Relaxed point defects in PtS2 (P-3m1)

Each is one defect in a periodic cell, named by the atoms that it adds and removes. Nearby atoms may have rearranged, and its site needn't be the most stable one. Unless it was free, the lattice is the bulk crystal's, which may come from another functional.

One interstitial Al atom (AlPt18S36, charge +1), loosely relaxed in r2SCAN+rVV10:
55
Lattice="-10.6573 0 0 -5.3286 -9.2295 0 -5.3286 3.0765 10.253" pbc="T T T"
S -8.889 -7.161 1.099
S -10.645 -4.129 1.112
S -7.124 -4.121 1.096
S -3.557 -4.101 1.132
S -5.326 -1.031 1.133
S -1.786 -1.029 1.132
S -12.451 -7.194 1.163
S -5.327 -7.189 1.154
S -8.886 -1.024 1.174
Al -14.226 -8.216 2.08
S -8.865 -5.122 3.946
S -15.949 -5.124 4.007
S -12.441 -5.112 3.994
S -14.203 -2.048 3.955
S -10.659 -2.029 3.981
S -7.091 -2.04 3.976
S -12.413 1.022 3.992
S -5.326 1.026 3.98
S -8.89 1.054 4.246
Pt -17.747 -6.147 5.205
Pt -10.637 -6.143 5.192
Pt -15.97 -3.064 5.206
Pt -12.423 -3.062 5.206
Pt -8.868 -3.075 5.19
Pt -14.199 0.001 5.2
Pt -14.187 -6.104 5.309
Pt -10.678 -0.017 5.284
Pt -7.065 -0.008 5.26
S -8.864 -7.175 6.41
S -10.634 -4.101 6.409
S -7.091 -4.098 6.412
S -12.446 -1.043 6.441
S -5.3 -1.03 6.423
S -16.011 -7.163 6.505
S -12.365 -7.161 6.488
S -14.187 -4.05 6.466
S -8.861 -1.07 6.474
S -14.256 -2.079 8.829
S -19.552 -5.134 8.878
S -16.003 -5.144 8.916
S -12.45 -5.143 8.911
S -17.79 -2.037 8.921
S -10.668 -2.035 8.914
S -16 1.018 8.927
S -12.439 1.027 8.921
S -8.889 1.03 8.936
Pt -17.757 -6.172 10.13
Pt -14.22 -6.152 10.149
Pt -10.688 -6.173 10.124
Pt -15.989 -3.077 10.086
Pt -8.897 -3.059 10.123
Pt -12.477 -3.049 10.076
Pt -14.203 -0.053 10.082
Pt -10.664 0.001 10.149
Pt -7.11 -0.003 10.155

One interstitial Al atom (AlPt18S36, charge -1), loosely relaxed in r2SCAN+rVV10:
55
Lattice="-10.6573 0 0 -5.3286 -9.2295 0 -5.3286 3.0765 10.253" pbc="T T T"
S -8.882 -7.147 1.05
S -10.66 -4.13 1.102
S -7.163 -4.135 1.051
S -3.593 -4.086 1.145
S -5.351 -1.027 1.095
S -1.813 -1.036 1.149
S -12.444 -7.193 1.177
S -5.29 -7.208 1.247
S -8.854 -1.056 1.206
Al -14.197 -8.247 2.067
S -15.952 -5.13 4.033
S -12.451 -5.12 3.974
S -8.862 -5.125 3.957
S -14.209 -2.038 3.975
S -10.635 -2.017 3.965
S -7.07 -2.041 4.001
S -12.393 1.033 4.007
S -5.311 1.015 3.996
S -8.873 1.059 4.218
Pt -17.749 -6.148 5.234
Pt -10.644 -6.142 5.196
Pt -15.961 -3.072 5.242
Pt -12.417 -3.06 5.193
Pt -8.86 -3.072 5.2
Pt -14.18 0.007 5.222
Pt -14.193 -6.115 5.324
Pt -10.658 -0.005 5.291
Pt -7.056 -0.009 5.272
S -8.874 -7.17 6.435
S -10.643 -4.094 6.397
S -7.096 -4.101 6.444
S -16.007 -7.17 6.529
S -12.373 -7.16 6.49
S -14.168 -4.048 6.497
S -12.434 -1.053 6.452
S -8.857 -1.063 6.476
S -5.279 -1.028 6.475
S -14.266 -2.02 8.677
S -12.429 -5.161 8.919
S -19.569 -5.117 8.899
S -15.997 -5.118 8.883
S -10.659 -2.058 8.914
S -17.778 -2.025 8.921
S -16.029 1.01 8.924
S -12.473 1.022 8.879
S -8.905 1.022 8.928
Pt -12.472 -3.076 10.035
Pt -15.948 -3.036 10.042
Pt -14.254 -0.071 10.046
Pt -17.761 -6.163 10.098
Pt -14.227 -6.152 10.126
Pt -8.9 -3.053 10.15
Pt -10.694 -0.003 10.121
Pt -10.687 -6.18 10.154
Pt -7.138 -0.002 10.164

One interstitial Al atom (AlPt18S36, atomic moments summing to 0.8 μB), loosely relaxed in r2SCAN+rVV10:
55
Lattice="-10.6573 0 0 -5.3286 -9.2295 0 -5.3286 3.0765 10.253" pbc="T T T"
S -8.888 -7.156 1.08
S -10.65 -4.13 1.12
S -7.142 -4.125 1.083
S -3.572 -4.096 1.145
S -5.336 -1.03 1.12
S -1.798 -1.03 1.143
S -12.444 -7.2 1.18
S -5.303 -7.203 1.211
S -8.873 -1.041 1.193
Al -14.207 -8.234 2.077
S -8.862 -5.123 3.945
S -15.949 -5.126 4.012
S -12.441 -5.114 3.973
S -14.206 -2.043 3.955
S -10.649 -2.027 3.967
S -7.083 -2.039 3.977
S -12.404 1.025 3.996
S -5.321 1.023 3.979
S -8.883 1.056 4.235
Pt -17.746 -6.148 5.213
Pt -10.639 -6.142 5.187
Pt -15.968 -3.064 5.213
Pt -12.423 -3.061 5.193
Pt -8.861 -3.072 5.188
Pt -14.193 0.003 5.202
Pt -14.187 -6.105 5.31
Pt -10.674 -0.015 5.286
Pt -7.063 -0.007 5.259
S -8.867 -7.174 6.416
S -10.638 -4.096 6.395
S -7.091 -4.099 6.421
S -12.448 -1.052 6.444
S -5.296 -1.026 6.435
S -16.008 -7.166 6.514
S -12.367 -7.157 6.483
S -14.181 -4.047 6.475
S -8.862 -1.068 6.473
S -14.274 -2.036 8.761
S -19.559 -5.126 8.893
S -15.999 -5.13 8.903
S -12.44 -5.149 8.92
S -17.784 -2.035 8.93
S -10.665 -2.05 8.922
S -16.013 1.015 8.931
S -12.451 1.023 8.903
S -8.893 1.024 8.936
Pt -17.757 -6.17 10.12
Pt -14.223 -6.153 10.141
Pt -10.687 -6.174 10.142
Pt -15.969 -3.061 10.075
Pt -12.484 -3.059 10.059
Pt -8.895 -3.058 10.146
Pt -14.224 -0.057 10.074
Pt -10.675 -0.003 10.141
Pt -7.121 -0.004 10.167

One interstitial Al atom (AlPt18S36, charge +2, atomic moments summing to 0.8 μB), relaxed in r2SCAN+rVV10:
55
Lattice="-10.6573 0 0 -5.3286 -9.2295 0 -5.3286 3.0765 10.253" pbc="T T T"
S -5.337 -7.202 1.149
S -12.43 -7.164 1.187
S -8.906 -7.163 1.189
S -10.668 -4.112 1.18
S -7.12 -4.103 1.197
S -3.553 -4.104 1.198
S -8.905 -1.01 1.161
S -5.338 -1.011 1.2
S -1.769 -1.011 1.151
Al -10.658 0 2.56
S -15.979 -5.116 3.941
S -12.436 -5.123 3.923
S -8.87 -5.125 3.922
S -14.217 -2.064 3.934
S -7.084 -2.064 3.931
S -5.323 1.013 3.92
S -10.653 -2.025 3.972
S -12.413 1.011 3.96
S -8.892 1.013 3.97
Pt -10.648 -6.16 5.142
Pt -17.743 -6.134 5.168
Pt -14.21 -6.139 5.17
Pt -15.976 -3.085 5.175
Pt -12.446 -3.08 5.168
Pt -8.846 -3.084 5.166
Pt -14.213 -0.029 5.164
Pt -7.081 -0.03 5.163
Pt -10.649 0.002 5.301
S -12.413 -7.19 6.374
S -8.872 -7.189 6.376
S -15.975 -7.146 6.444
S -14.18 -4.116 6.389
S -10.642 -4.114 6.375
S -7.103 -4.109 6.385
S -12.451 -1.051 6.441
S -8.831 -1.054 6.439
S -5.317 -1.026 6.375
S -19.525 -5.1 8.933
S -12.487 -5.097 8.934
S -16.001 0.996 8.929
S -16.002 -5.125 8.998
S -17.796 -2.034 8.984
S -14.215 -2.043 8.989
S -10.676 -2.037 8.998
S -12.446 1.038 8.998
S -8.905 1.039 8.999
Pt -10.67 -6.153 10.074
Pt -17.763 -6.121 10.209
Pt -14.237 -6.122 10.21
Pt -16 -3.067 10.199
Pt -12.472 -3.068 10.207
Pt -8.872 -3.071 10.205
Pt -14.233 -0.017 10.205
Pt -10.67 0.009 10.231
Pt -7.108 -0.012 10.204

One interstitial Al atom (AlPt39S78, charge +3), relaxed in r2SCAN+rVV10:
118
Lattice="12.4335 3.0765 5.1265 7.1048 6.153 -10.253 -1.7762 9.2295 10.253" pbc="T T T"
Al 7.105 6.154 -7.689
S 8.843 7.154 -6.292
S 12.425 7.163 -6.341
Pt 15.971 9.254 -5.16
Pt 10.672 6.129 -5.092
Pt 12.428 9.232 -5.137
Pt 8.865 9.257 -5.111
Pt 7.106 6.157 -4.934
S 17.8 8.23 -3.959
S 10.662 8.216 -3.893
S 14.217 8.22 -3.911
S 8.889 11.283 -3.911
S 5.287 5.11 -3.804
S 8.918 5.11 -3.795
S 7.104 8.259 -3.811
S 5.329 13.277 -1.315
S 3.542 4.104 -1.221
S 7.106 4.1 -1.228
S 5.324 7.177 -1.216
S 8.883 7.182 -1.218
S 12.434 7.182 -1.216
S 15.975 7.185 -1.213
S 14.216 10.248 -1.219
S 17.798 10.234 -1.174
S 7.111 10.259 -1.215
S 10.66 10.254 -1.215
S 8.883 13.319 -1.235
S 12.432 13.323 -1.229
Pt 1.804 3.068 -0.02
Pt 5.337 3.073 -0.013
Pt 3.556 6.147 0.013
Pt 7.107 6.15 0.001
Pt 10.657 6.156 0.004
Pt 14.201 6.157 0.013
Pt 5.33 9.22 0.006
Pt 8.883 9.228 0.008
Pt 12.432 9.232 0.009
Pt 15.972 9.21 0.026
Pt 7.09 12.281 -0.013
Pt 10.656 12.305 0.002
Pt 14.211 12.307 -0.002
Pt 17.777 12.332 0.013
S 3.563 2.045 1.213
S 1.781 5.105 1.231
S 5.34 5.112 1.227
S 8.881 5.126 1.221
S 12.433 5.129 1.229
S 3.562 8.195 1.238
S 7.107 8.197 1.232
S 10.657 8.208 1.232
S 14.211 8.219 1.236
S 5.331 11.272 1.227
S 8.873 11.286 1.232
S 12.435 11.289 1.229
S 15.984 11.294 1.235
S 7.069 14.38 1.174
S 10.65 14.364 1.219
S 14.207 14.359 1.215
S 17.756 14.354 1.215
S 10.619 4.12 3.796
S -0.001 4.112 3.9
S 3.539 4.096 3.892
S 7.101 4.088 3.881
S 1.767 7.187 3.889
S 5.321 7.187 3.878
S 8.891 7.192 3.885
S 12.441 7.185 3.892
S 3.548 10.278 3.895
S 7.111 10.277 3.906
S 10.667 10.262 3.919
S 14.211 10.252 3.923
S 8.893 13.326 3.931
S 12.432 13.323 3.926
S 15.978 13.33 3.913
S 14.204 16.396 3.895
S 5.334 13.381 3.965
Pt 10.626 6.149 5.091
Pt 0 6.163 5.122
Pt 3.55 6.16 5.108
Pt 7.095 6.16 5.094
Pt 1.773 9.235 5.114
Pt 5.326 9.237 5.114
Pt 8.881 9.23 5.127
Pt 12.436 9.222 5.141
Pt 3.524 12.315 5.146
Pt 14.213 12.299 5.146
Pt 12.439 15.381 5.138
Pt 16.002 15.356 5.112
Pt 7.135 12.311 5.162
Pt 10.667 12.3 5.16
S 5.33 5.136 6.329
S 8.869 5.134 6.323
S 12.428 5.079 6.289
S 0.006 8.206 6.344
S 3.551 8.207 6.331
S 7.095 8.198 6.334
S 10.651 8.183 6.348
S 1.787 11.279 6.347
S 5.321 11.274 6.362
S 8.871 11.269 6.368
S 12.441 11.272 6.375
S 10.661 14.372 6.373
S 14.224 14.364 6.362
S 0.041 10.274 8.931
S 8.889 7.173 9.021
S 3.552 10.24 9.016
S 7.106 10.251 9.021
S 10.656 10.262 9.021
S 8.882 13.333 9.033
S 12.423 13.347 9.026
Pt 1.79 9.25 10.225
Pt 5.33 9.227 10.242
Pt 8.88 9.231 10.245
Pt 7.106 12.303 10.248
Pt 10.656 12.309 10.252
S 5.329 11.277 11.469
S 8.88 11.277 11.471
Pt 10.656 12.303 15.187
